Relaxed structures from a DFT study of B on Si's site next to a vacancy of C in SiC (P63mc); 4H polytype, on the C site with 4 Si at 1.88 to 1.90 Å and the Si site with 4 C at 1.89 to 1.90 Å

They can include metastable forms, forms that only their symmetry keeps from distorting, and reference structures, such as a clean host or a free molecule. Many lattices were held, and may come from another functional. Learned potentials proposed many of the starting structures, and made any amorphous part.

A supercell with the defect (1 B, 79 C and 79 Si atoms, charge +1), relaxed in r2SCAN:
159
Lattice="-6.1558 10.6622 0 7.6948 -2.6655 -10.0772 -12.3116 -5.3311 0" pbc="T T T"
Si -3.069 -5.331 -10.075
Si -0.005 -5.339 -10.076
Si -4.613 -2.661 -10.075
Si -3.088 -0.004 -10.076
Si -10.776 2.666 -10.07
Si -4.614 2.665 -10.071
Si 1.542 2.677 -10.075
Si 4.616 2.658 -10.07
Si 0.012 5.327 -10.076
Si -9.248 -0.01 -10.023
Si -6.138 -0.015 -10.024
Si -7.697 2.69 -10.023
C -6.154 -5.331 -8.192
C -3.076 -5.335 -8.189
C -7.695 -2.667 -8.183
C -4.62 -2.664 -8.19
C -1.538 -2.666 -8.19
C 1.539 -2.668 -8.197
C 4.618 -2.666 -8.195
C -9.223 0.006 -8.165
C -6.167 0.003 -8.166
C -3.084 0.002 -8.191
C -0.002 0.003 -8.196
C 3.078 -0.001 -8.196
C -10.772 2.665 -8.183
C -7.696 2.656 -8.165
C -4.618 2.664 -8.187
C -1.537 2.667 -8.191
C 1.545 2.67 -8.188
C -6.156 5.326 -8.19
C -3.075 5.329 -8.195
C 0.007 5.334 -8.188
Si -4.618 -6.218 -7.554
Si -6.156 -3.557 -7.554
Si -3.075 -3.553 -7.557
Si 0.004 -3.552 -7.56
Si -1.539 -0.887 -7.562
Si 1.536 -0.889 -7.571
Si 4.618 -0.889 -7.567
Si -3.076 1.779 -7.556
Si 0 1.778 -7.56
Si 3.077 1.769 -7.554
Si -4.613 4.443 -7.557
Si -1.538 4.443 -7.56
Si -3.078 7.106 -7.57
Si -0.006 7.111 -7.554
Si -7.696 -0.901 -7.532
Si -4.609 -0.893 -7.549
Si -9.244 1.782 -7.531
Si -6.148 1.781 -7.534
Si 1.531 4.438 -7.545
Si -7.692 4.453 -7.547
C -7.693 -6.218 -5.679
C -9.235 -3.564 -5.654
C -6.154 -3.554 -5.662
C -3.073 -3.552 -5.662
C -10.775 -0.89 -5.653
C -4.619 -0.888 -5.66
C -1.54 -0.887 -5.668
C 1.535 -0.888 -5.682
C -12.32 1.781 -5.654
C -6.159 1.776 -5.65
C -3.079 1.778 -5.663
C 0 1.778 -5.667
C -10.771 4.444 -5.662
C -7.691 4.446 -5.656
C -4.617 4.442 -5.665
C -1.538 4.443 -5.666
C -6.148 7.112 -5.66
C -3.078 7.105 -5.681
C -7.699 -0.895 -5.648
C -9.239 1.779 -5.646
Si 3.076 -0.018 -5.054
Si -4.603 8.004 -5.056
Si -1.554 8.005 -5.053
Si -6.154 -5.331 -5.044
Si -7.696 -2.677 -5.03
Si -4.613 -2.667 -5.037
Si -1.531 -2.662 -5.039
Si -9.237 -0.002 -5.026
Si -6.157 -0.004 -5.029
Si -3.076 0.001 -5.039
Si -0.001 0.001 -5.049
Si -10.782 2.67 -5.029
Si -7.696 2.669 -5.028
Si -4.615 2.666 -5.035
Si -1.539 2.666 -5.041
Si 1.538 2.658 -5.034
Si -9.232 5.335 -5.036
Si -6.147 5.337 -5.035
Si -3.077 5.33 -5.048
Si -0.006 5.334 -5.033
C -3.075 -0.001 -3.152
C -0.001 0.001 -3.159
C -1.539 2.664 -3.152
C -12.308 5.331 -3.156
C -3.077 5.327 -3.158
C -9.235 -5.48 -3.139
C -10.765 -2.691 -3.144
C -7.706 -2.701 -3.142
C -4.606 -2.668 -3.15
C -12.33 0.016 -3.144
C -9.24 -0.003 -3.142
C -6.162 -0.012 -3.145
C -13.979 2.737 -3.137
C -10.807 2.671 -3.142
C -7.7 2.673 -3.143
C -4.619 2.664 -3.148
C -9.227 5.335 -3.149
C -6.132 5.358 -3.146
C -7.658 8.002 -3.148
C -4.487 8.07 -3.14
B -15.389 3.553 -2.974
Si -10.755 -4.497 -2.537
Si -7.713 -4.503 -2.535
Si -12.314 -1.78 -2.523
Si -9.234 -1.789 -2.519
Si -6.157 -1.797 -2.52
Si -3.058 -1.777 -2.523
Si -13.889 0.927 -2.536
Si -10.783 0.891 -2.519
Si -7.696 0.889 -2.517
Si -4.618 0.882 -2.521
Si -1.536 0.887 -2.524
Si -12.37 3.565 -2.534
Si -9.249 3.558 -2.519
Si -6.149 3.569 -2.52
Si -3.077 3.553 -2.523
Si -10.769 6.217 -2.522
Si -7.681 6.226 -2.522
Si -4.574 6.264 -2.536
Si -6.094 8.897 -2.538
C -10.761 -4.477 -0.63
C -12.311 -1.779 -0.627
C -9.231 -1.782 -0.624
C -6.157 -1.793 -0.626
C -13.876 0.911 -0.631
C -10.777 0.889 -0.624
C -7.694 0.891 -0.625
C -4.617 0.883 -0.627
C -1.533 0.886 -0.627
C -12.353 3.559 -0.629
C -9.248 3.556 -0.626
C -6.151 3.567 -0.626
C -3.077 3.555 -0.626
C -13.863 6.179 -0.63
C -10.774 6.215 -0.626
C -7.688 6.222 -0.625
C -4.587 6.25 -0.628
C -9.217 8.883 -0.627
C -6.113 8.892 -0.631
Si -9.232 0.001 0
Si -6.158 -0.006 -0.005
Si -3.075 -0.001 -0.004
Si -7.699 2.67 -0.004
Si -4.618 2.664 -0.004
Si -1.539 2.663 -0.001
Si -9.233 5.332 -0.001
Si -10.766 7.991 -0.003
